Relaxed structures from a DFT study of antisite disorder in Mo3Si (Pm-3n); long-range order parameter 0.50, where 1 is ordered and 0 random

They can include metastable forms, forms that only their symmetry keeps from distorting, and reference structures, such as a clean host or a free molecule. Many lattices were held, and may come from another functional. Learned potentials proposed many of the starting structures, and made any amorphous part.

A periodic cell (144 Mo and 48 Si atoms), relaxed in PBEsol with the lattice free:
192
Lattice="0.0121 -9.8319 -9.7851 0.0055 -9.8105 9.7638 -14.603 0.0129 0.005" pbc="T T T"
Si -9.746 -9.851 -9.734
Mo -6.056 -9.82 -7.383
Mo -3.632 -9.845 -7.374
Si -12.139 -12.256 -7.313
Si -1.227 -9.874 -7.319
Mo -13.415 -9.826 -7.347
Mo -10.979 -9.841 -7.333
Mo -8.507 -9.796 -7.343
Si -12.119 -7.421 -7.34
Mo -2.413 -7.438 -7.335
Si -7.296 -7.427 -7.243
Si -9.628 -12.385 -6.127
Mo -4.845 -12.357 -6.124
Mo -14.552 -12.236 -6.09
Mo -14.557 -7.416 -6.106
Mo -4.872 -7.327 -6.051
Si -9.7 -7.196 -6.102
Si -14.579 -14.686 -4.923
Mo -12.112 -13.514 -4.905
Mo -7.32 -13.532 -4.897
Mo -2.401 -13.501 -4.88
Mo -7.364 -11.067 -4.921
Mo -2.356 -11.054 -4.877
Mo -12.148 -11.034 -4.915
Mo -4.865 -9.898 -4.912
Si -14.541 -9.812 -4.883
Si -9.778 -9.83 -4.882
Mo -12.148 -8.585 -4.856
Mo -7.362 -8.626 -4.902
Mo -12.088 -6.108 -4.905
Mo -7.282 -6.146 -4.889
Mo -0.013 -4.952 -4.855
Si -4.913 -14.756 -4.815
Mo -2.366 -8.617 -4.841
Mo -2.521 -6.154 -4.77
Si -9.695 -4.884 -4.829
Mo -14.532 -12.283 -3.674
Mo -9.776 -12.324 -3.721
Mo -4.881 -12.35 -3.658
Si -4.994 -7.709 -3.661
Mo -14.554 -7.357 -3.662
Mo -9.77 -7.401 -3.685
Mo -8.548 -14.85 -2.51
Mo -3.676 -14.766 -2.48
Mo -1.192 -14.774 -2.479
Mo -13.326 -14.741 -2.48
Si -12.167 -12.179 -2.489
Mo -13.314 -9.796 -2.462
Mo -8.524 -9.794 -2.476
Mo -7.225 -2.51 -2.476
Si -6.118 -14.503 -2.358
Si -10.933 -14.434 -2.42
Mo -7.362 -12.253 -2.444
Mo -2.412 -12.281 -2.428
Mo -6.097 -9.816 -2.428
Mo -3.631 -9.797 -2.439
Mo -1.152 -9.806 -2.441
Si -2.371 -7.417 -2.444
Si -12.145 -7.281 -2.449
Mo -7.269 -7.293 -2.422
Si -3.727 -4.967 -2.449
Mo -13.334 -4.895 -2.419
Mo -8.554 -4.874 -2.439
Mo -1.258 -4.906 -2.392
Si -10.938 -4.72 -2.403
Si -10.913 -9.641 -2.277
Si -6.108 -4.924 -2.224
Mo -4.833 -2.583 -1.351
Mo -4.887 -17.215 -1.255
Mo 0.007 -17.242 -1.267
Mo -4.785 -7.184 -1.279
Mo -0.002 -2.465 -1.258
Si -9.883 -17.348 -1.201
Mo -9.775 -12.258 -1.226
Mo -4.855 -12.276 -1.216
Mo -14.532 -12.231 -1.21
Mo -14.551 -7.336 -1.212
Mo -9.748 -7.265 -1.207
Mo -9.742 -2.428 -1.203
Mo -2.407 -6.048 -0.199
Mo -7.352 -18.387 -0.092
Mo -2.413 -18.448 -0.098
Mo -2.442 -15.978 -0.056
Mo -9.65 -14.899 -0.131
Mo -12.111 -13.51 -0.069
Si -4.858 -9.86 -0.063
Mo -2.398 -1.259 -0.122
Mo -4.861 -0.059 -0.062
Mo -12.135 -18.411 -0.03
Mo -12.143 -15.96 -0.034
Mo -4.925 -14.774 -0.047
Mo -14.585 -14.742 -0.01
Mo -7.307 -13.573 -0.022
Mo -2.436 -13.525 0.026
Mo -7.281 -11.083 0.032
Mo -12.135 -11.036 -0.033
Mo -2.41 -11.045 0.036
Si -14.58 -9.783 -0.026
Mo -12.165 -8.578 -0.042
Mo -7.244 -8.586 -0.026
Mo -2.454 -8.601 -0.045
Mo -12.133 -6.102 -0.008
Si -14.55 -4.889 -0.022
Si -9.703 -4.871 0.007
Mo -12.149 -3.648 0.007
Mo -7.315 -3.63 0.011
Mo -12.172 -1.206 0.02
Mo -7.348 -1.181 -0.041
Si -14.599 -0.007 -0.014
Mo -9.691 -9.748 0.05
Mo -7.254 -6.081 0.092
Si -4.825 -4.926 0.144
Si -2.298 -3.661 0.159
Si -7.242 -15.98 0.326
Si -4.93 -7.622 1.142
Mo -14.586 -17.268 1.203
Mo -4.933 -17.198 1.236
Mo -9.66 -12.365 1.189
Mo -0.013 -12.254 1.225
Mo -4.864 -12.245 1.237
Si -9.853 -7.361 1.227
Mo -0.042 -7.331 1.201
Mo -4.87 -2.49 1.171
Mo -14.532 -2.4 1.197
Mo -9.654 -17.224 1.256
Mo -9.79 -2.447 1.254
Si -8.492 -10.186 2.344
Mo -2.557 -7.232 2.333
Mo -1.245 -4.877 2.327
Mo -13.375 -14.791 2.428
Mo -6.059 -14.758 2.449
Si -7.224 -12.369 2.42
Mo -12.136 -12.272 2.401
Mo -13.351 -9.761 2.402
Mo -3.648 -9.826 2.407
Mo -1.204 -9.788 2.383
Mo -6.115 -9.745 2.407
Si -7.329 -7.367 2.419
Mo -12.162 -7.309 2.423
Mo -8.536 -4.965 2.444
Mo -6.046 -4.942 2.438
Mo -13.412 -4.828 2.433
Mo -2.419 -2.444 2.395
Mo -10.954 -14.782 2.468
Mo -8.501 -14.756 2.49
Mo -3.605 -14.714 2.451
Mo -1.205 -14.745 2.461
Si -2.449 -12.264 2.455
Mo -10.881 -9.778 2.476
Mo -10.947 -4.841 2.464
Mo -7.329 -2.463 2.456
Si -3.634 -4.795 2.752
Mo -9.656 -12.285 3.644
Mo -0.012 -12.29 3.647
Mo -4.894 -7.273 3.56
Mo -0.033 -7.279 3.639
Mo -4.891 -12.309 3.694
Mo -9.715 -7.31 3.691
Si -4.89 -14.724 4.798
Mo -7.305 -11.013 4.823
Mo 0.002 -9.787 4.828
Si -4.881 -9.706 4.759
Mo -7.31 -8.579 4.832
Mo -2.465 -8.566 4.84
Mo -7.29 -6.121 4.839
Mo -12.117 -13.459 4.932
Mo -7.267 -13.492 4.871
Mo -2.459 -13.48 4.89
Mo -12.123 -11.021 4.901
Mo -2.471 -11.026 4.863
Si -9.706 -9.78 4.873
Mo -12.129 -8.584 4.908
Mo -12.17 -6.129 4.908
Mo -2.433 -6.103 4.901
Si -9.736 -4.938 4.901
Mo -14.571 -12.253 6.065
Mo -9.735 -12.233 6.092
Si -4.915 -11.887 6.05
Mo -9.704 -7.341 6.132
Mo -4.873 -7.35 6.072
Mo -0.004 -7.331 6.072
Mo -6.08 -9.777 7.236
Mo -3.65 -9.813 7.204
Si -7.273 -7.359 7.246
Si -2.398 -12.243 7.278
Mo -10.94 -9.793 7.332
Mo -1.207 -9.812 7.298
Mo -8.522 -9.729 7.319
Si -2.46 -7.355 7.291
Si -12.197 -7.335 7.295
Si -12.168 -12.223 7.353
Mo -13.377 -9.796 7.353

A periodic cell (144 Mo and 48 Si atoms), relaxed in PBEsol with the lattice free:
192
Lattice="4.9189 -9.7735 4.9011 14.6819 4.8703 0.042 0.0386 4.8803 14.6518" pbc="T T T"
Mo 9.821 2.504 1.227
Mo 14.748 2.417 1.278
Si 2.479 -2.436 2.427
Mo 6.124 -0.06 2.437
Mo 1.255 -0.034 2.4
Mo 3.718 -0.011 2.421
Mo 7.333 2.411 2.431
Mo 13.505 4.838 2.382
Si 7.343 -2.492 2.495
Mo 8.575 -0.03 2.457
Mo 11.034 0.029 2.48
Mo 13.491 0.012 2.475
Si 12.279 2.443 2.458
Mo 16.012 -0.024 2.644
Mo 4.909 -2.484 3.704
Mo 14.645 -2.415 3.683
Mo 4.878 2.404 3.688
Mo 14.744 2.385 3.734
Mo 9.82 2.473 3.666
Si 9.831 -2.777 3.764
Mo 2.564 -1.338 4.827
Mo 7.34 -1.224 4.849
Mo 2.461 1.153 4.837
Mo 12.226 3.676 4.81
Mo 7.4 -8.522 4.858
Mo 12.259 -6.14 4.856
Si 9.785 -5.073 4.881
Si 5.044 -4.912 4.912
Si 14.647 -4.832 4.867
Mo 7.468 -3.746 4.869
Mo 12.134 -3.708 4.854
Mo 17.235 -3.599 4.919
Mo 12.164 -1.224 4.875
Si 16.801 -1.239 4.943
Si 4.912 -0.016 4.855
Si 14.488 -0.046 4.942
Si 9.777 0.103 4.858
Mo 7.341 1.22 4.881
Mo 12.223 1.227 4.885
Mo 7.339 3.68 4.88
Si 7.331 -6.143 5.044
Si 16.9 1.116 5.006
Mo 14.675 4.798 4.991
Mo 4.986 -7.384 6.128
Mo 9.782 -7.391 6.087
Si 5.026 -2.45 6.139
Mo 14.707 -2.478 6.141
Si 9.801 -2.344 6.138
Mo 4.931 2.436 6.102
Mo 9.778 2.514 6.098
Mo 14.679 2.341 6.174
Si 11.119 4.856 7.036
Mo 3.73 -4.974 7.232
Mo 6.157 -4.976 7.312
Mo 8.638 -4.995 7.332
Mo 11.032 -4.924 7.31
Mo 13.48 -4.885 7.306
Mo 15.929 -4.909 7.257
Mo 2.543 -2.507 7.275
Mo 7.407 -2.476 7.256
Si 17.185 -2.505 7.346
Mo 12.197 -2.439 7.312
Mo 1.204 -0.062 7.323
Mo 15.902 -0.113 7.296
Mo 3.688 0.015 7.264
Mo 6.129 0.016 7.31
Mo 8.577 0.042 7.278
Mo 11.001 0.061 7.282
Mo 2.446 2.419 7.307
Si 7.377 -7.389 7.356
Mo 13.451 -0.018 7.393
Mo 7.359 2.503 7.392
Mo 12.27 2.534 7.363
Mo 8.669 4.916 7.369
Si 13.439 4.92 7.635
Mo 4.934 -7.413 8.59
Mo 4.941 -2.457 8.551
Mo 9.824 -2.479 8.583
Mo 14.717 -2.474 8.6
Mo 14.701 2.377 8.644
Mo 4.904 2.485 8.556
Mo 9.859 2.542 8.578
Mo 14.684 7.307 8.61
Si 2.459 1.194 9.598
Si 14.667 -4.877 9.724
Mo 17.12 -3.706 9.703
Mo 7.384 -6.135 9.755
Mo 4.911 -4.892 9.769
Si 9.818 -4.871 9.81
Mo 7.424 -3.682 9.771
Mo 12.258 -3.701 9.796
Mo 17.142 -1.252 9.781
Mo 2.475 -1.236 9.786
Mo 7.383 -1.189 9.755
Mo 12.297 -1.199 9.804
Mo 4.868 0.033 9.766
Mo 9.818 0.039 9.804
Si 14.718 -0.04 9.831
Mo 17.107 1.166 9.8
Mo 7.375 1.268 9.835
Mo 2.482 3.64 9.835
Si 4.864 4.842 9.8
Si 9.92 4.861 9.755
Mo 12.277 1.207 9.851
Mo 7.438 3.732 9.871
Mo 12.268 3.654 9.933
Mo 14.735 4.866 9.878
Mo 12.238 6.125 9.921
Mo 4.882 -7.406 11.009
Mo 4.908 -2.433 10.995
Mo 4.9 2.483 11.012
Mo 14.845 7.322 11.045
Mo 14.666 -2.502 11.058
Mo 9.899 -2.428 11.052
Mo 14.657 2.401 11.113
Mo 9.806 2.562 11.069
Mo 7.343 -2.437 12.197
Si 12.274 -2.433 12.162
Mo 13.469 0.013 12.243
Si 2.531 2.462 12.247
Mo 6.215 4.848 12.182
Mo 3.76 4.903 12.235
Mo 12.388 7.374 12.247
Mo 6.153 -4.894 12.276
Mo 8.617 -4.878 12.254
Mo 11.069 -4.807 12.282
Mo 17.088 -2.54 12.286
Mo 15.928 -0.085 12.28
Mo 3.712 0.027 12.304
Mo 6.151 0.043 12.258
Mo 18.385 -0.049 12.326
Mo 8.591 0.074 12.293
Si 7.357 2.436 12.264
Si 12.238 2.426 12.321
Mo 17.129 2.419 12.298
Mo 15.965 4.933 12.331
Mo 11.032 -0.019 12.355
Mo 13.52 4.847 12.382
Mo 11.082 4.881 12.351
Si 8.643 4.759 12.528
Mo 4.932 -2.435 13.448
Si 9.496 -2.244 13.435
Si 14.856 2.209 13.518
Mo 4.952 2.459 13.471
Mo 9.809 2.49 13.53
Mo 9.796 7.27 13.46
Mo 14.818 7.32 13.528
Mo 14.506 -2.501 13.666
Si 11.99 -3.621 14.495
Si 17.129 -1.24 14.561
Si 4.985 -0.004 14.647
Si 4.965 4.87 14.628
Mo 7.392 6.084 14.625
Si 12.051 8.606 14.56
Si 4.964 -4.88 14.702
Mo 7.404 -3.702 14.713
Mo 7.385 -1.206 14.73
Si 12.31 -1.183 14.66
Mo 14.67 -0.064 14.709
Mo 2.541 1.234 14.706
Mo 7.376 1.219 14.731
Mo 2.545 3.683 14.651
Mo 7.397 3.673 14.688
Mo 12.289 3.685 14.733
Si 9.796 0.074 14.758
Mo 12.199 1.228 14.752
Mo 17.211 1.162 14.778
Mo 17.194 3.629 14.778
Si 9.929 4.902 14.768
Si 14.774 4.884 14.76
Mo 12.342 6.201 14.76
Mo 9.896 -2.486 15.785
Mo 4.955 -2.44 15.893
Mo 4.958 2.416 15.914
Mo 14.718 2.516 15.889
Si 15.096 -2.241 16.004
Mo 9.793 2.462 16.032
Si 3.718 -0.002 16.792
Mo 12.497 -2.57 16.894
Mo 6.218 -4.889 17.137
Si 7.46 -2.445 17.115
Mo 8.587 -0.041 17.134
Mo 11.06 -0.026 17.119
Mo 13.497 0.014 17.124
Si 12.279 2.453 17.115
Mo 6.061 -0.04 17.175
Mo 15.934 0.03 17.178
Mo 18.458 -0.011 17.174
Si 17.17 2.39 17.16
Mo 5.043 -2.486 18.311
Mo 9.915 -2.486 18.272
Si 4.988 -4.885 19.541

A periodic cell (144 Mo and 48 Si atoms), relaxed in PBEsol with the lattice free:
192
Lattice="0.0231 -9.7564 -9.8067 -0.0056 -9.7508 9.8011 -14.6362 -4.8637 0.0201" pbc="T T T"
Mo -4.835 -12.245 -8.505
Mo -9.779 -12.143 -8.548
Mo -10.965 -14.574 -7.356
Mo -8.502 -14.64 -7.358
Mo -1.174 -9.759 -7.384
Mo -13.395 -14.571 -7.335
Mo -7.266 -12.23 -7.332
Si -2.431 -12.221 -7.334
Si -12.162 -12.14 -7.333
Mo -3.608 -9.792 -7.288
Mo -6.055 -9.715 -7.313
Mo -0.017 -12.273 -6.106
Mo -14.616 -12.174 -6.084
Mo -9.699 -12.082 -6.102
Si -4.966 -11.928 -6.096
Mo -12.188 -18.271 -4.863
Mo -7.261 -15.851 -4.892
Mo -9.704 -14.616 -4.939
Si -4.833 -14.649 -4.931
Mo -12.178 -13.395 -4.894
Mo -7.26 -13.447 -4.864
Mo -12.121 -10.977 -4.882
Mo -2.491 -11.041 -4.875
Mo -0.023 -9.838 -4.853
Si -4.843 -9.679 -4.886
Mo -7.3 -8.516 -4.904
Mo -2.403 -8.538 -4.915
Mo -2.417 -6.093 -4.925
Mo -12.184 -15.823 -4.844
Mo -7.237 -10.952 -4.823
Si -9.696 -9.719 -4.825
Si -2.223 -13.424 -4.686
Mo -9.737 -17.111 -3.669
Mo -4.882 -17.062 -3.663
Mo -4.859 -12.272 -3.695
Mo -9.804 -7.319 -3.664
Mo -4.875 -7.279 -3.705
Mo -14.613 -17.141 -3.581
Mo -14.58 -12.188 -3.636
Mo -9.69 -12.16 -3.648
Si -6.108 -9.501 -2.69
Mo -10.956 -19.504 -2.478
Mo -2.373 -17.062 -2.467
Mo -6.106 -14.655 -2.462
Mo -10.967 -14.632 -2.466
Mo -3.661 -14.613 -2.493
Mo -10.987 -9.723 -2.461
Mo -6.147 -4.854 -2.526
Mo -3.661 -4.855 -2.484
Mo -13.375 -19.529 -2.408
Mo -8.517 -19.498 -2.445
Si -12.184 -17.077 -2.42
Si -7.317 -17.072 -2.438
Mo -8.527 -14.638 -2.448
Mo -1.203 -14.597 -2.422
Si -12.147 -12.155 -2.437
Si -7.253 -12.158 -2.444
Si -2.466 -12.186 -2.421
Mo -13.415 -9.755 -2.425
Mo -8.484 -9.791 -2.402
Mo -3.738 -9.788 -2.437
Mo -1.265 -9.826 -2.39
Si -12.187 -7.283 -2.44
Mo -2.417 -7.349 -2.436
Mo -7.374 -7.241 -2.387
Mo -1.22 -4.867 -2.417
Mo -13.398 -14.593 -2.349
Mo -14.538 -21.898 -1.184
Mo -9.783 -17.043 -1.231
Mo -4.849 -17.046 -1.227
Si -14.621 -16.918 -1.175
Mo -14.538 -12.252 -1.16
Mo -9.732 -12.234 -1.234
Mo -4.877 -12.208 -1.233
Si -9.761 -7.515 -1.236
Mo -4.906 -7.382 -1.241
Mo -14.594 -7.284 -1.198
Si -12.062 -20.684 -0.196
Si -4.798 -14.611 -0.066
Si -12.019 -13.413 -0.106
Mo -4.938 -4.925 -0.05
Mo -7.383 -3.651 -0.074
Mo -7.317 -20.703 0.001
Si -14.613 -19.477 0.035
Mo -12.274 -18.282 -0.013
Mo -7.314 -18.291 0.005
Mo -2.356 -18.277 0.027
Mo -7.248 -15.867 -0.029
Mo -2.407 -15.862 0.03
Mo -12.301 -15.825 0.01
Mo -7.269 -13.445 -0.034
Mo -2.414 -13.436 -0.029
Mo -12.146 -10.998 0.046
Mo -7.31 -11.041 -0.012
Mo -2.434 -10.984 -0.012
Mo -9.748 -9.772 0.014
Si -4.884 -9.822 -0.012
Si -7.342 -8.576 0.018
Mo -12.177 -8.512 -0.024
Mo -2.465 -8.521 0.046
Mo -7.401 -6.118 -0.02
Mo -2.447 -6.1 0.046
Mo -12.188 -6.048 -0.03
Si -9.808 -4.809 0.047
Mo -2.448 -3.657 0.002
Mo -2.398 -1.24 0.005
Mo -12.187 -23.07 0.069
Mo -4.838 -19.503 0.056
Mo -9.812 -19.438 0.086
Mo -9.767 -14.653 0.071
Si -0.025 -9.751 0.058
Mo -14.625 -9.727 0.07
Si -9.574 -16.982 1.202
Mo -4.809 -17 1.201
Mo -4.844 -12.213 1.233
Mo -0.046 -12.205 1.217
Mo -4.884 -7.364 1.191
Mo -9.774 -7.228 1.191
Si -0.232 -7.155 1.221
Mo -14.601 -21.899 1.275
Mo -9.735 -12.255 1.267
Mo -0.026 -2.412 1.267
Si -6.075 -14.6 2.157
Si -8.474 -19.589 2.326
Si -10.957 -9.558 2.305
Si -6.118 -4.94 2.3
Mo -13.379 -19.477 2.446
Si -12.244 -17.044 2.432
Mo -1.247 -14.604 2.419
Si -2.452 -12.17 2.433
Mo -8.529 -9.755 2.427
Mo -3.718 -9.772 2.433
Mo -1.26 -9.747 2.422
Mo -7.25 -7.398 2.406
Mo -3.685 -4.925 2.442
Mo -10.941 -19.408 2.541
Si -2.402 -17.061 2.456
Mo -7.297 -17.021 2.538
Mo -10.971 -14.695 2.491
Mo -8.462 -14.701 2.496
Mo -13.419 -14.622 2.479
Mo -3.667 -14.597 2.496
Si -12.181 -12.195 2.483
Mo -7.258 -12.223 2.476
Mo -13.354 -9.84 2.459
Mo -12.199 -7.303 2.463
Si -2.49 -7.32 2.499
Mo -1.239 -4.871 2.521
Si -6.124 -9.838 2.729
Mo -14.626 -12.18 3.632
Mo -0.024 -12.163 3.644
Mo -9.824 -17.124 3.656
Mo -4.783 -17.042 3.684
Mo -9.787 -12.174 3.691
Mo -4.852 -12.158 3.729
Mo -4.869 -7.383 3.695
Mo -9.748 -7.344 3.671
Si -0.037 -9.741 4.836
Mo -14.616 -19.482 4.903
Mo -12.204 -18.266 4.924
Si -7.51 -15.865 4.941
Mo -12.277 -15.849 4.922
Mo -9.785 -14.628 4.93
Si -4.87 -14.591 4.905
Mo -12.252 -13.407 4.917
Mo -2.464 -13.387 4.914
Mo -12.168 -10.961 4.901
Mo -2.418 -10.971 4.914
Si -14.594 -9.808 4.927
Si -9.752 -9.754 4.865
Mo -7.327 -8.545 4.946
Mo -2.412 -8.533 4.87
Mo -2.467 -6.043 4.89
Mo -7.335 -13.416 5.003
Mo -7.335 -10.966 4.961
Si -4.838 -9.746 4.958
Mo -14.604 -12.19 6.123
Mo -9.791 -12.148 6.15
Mo -14.621 -17.008 6.16
Mo -4.898 -12.162 6.183
Si -13.434 -14.6 7.146
Si -8.614 -14.533 7.269
Si -12.192 -12.241 7.347
Mo -3.633 -9.764 7.338
Mo -11.068 -14.63 7.42
Si -7.332 -12.155 7.369
Si -2.419 -12.184 7.364
Mo -6.101 -9.727 7.355
Mo -1.185 -9.745 7.388
Mo -9.775 -12.177 8.579
Mo -4.907 -12.181 8.619
Si -14.604 -14.592 9.798
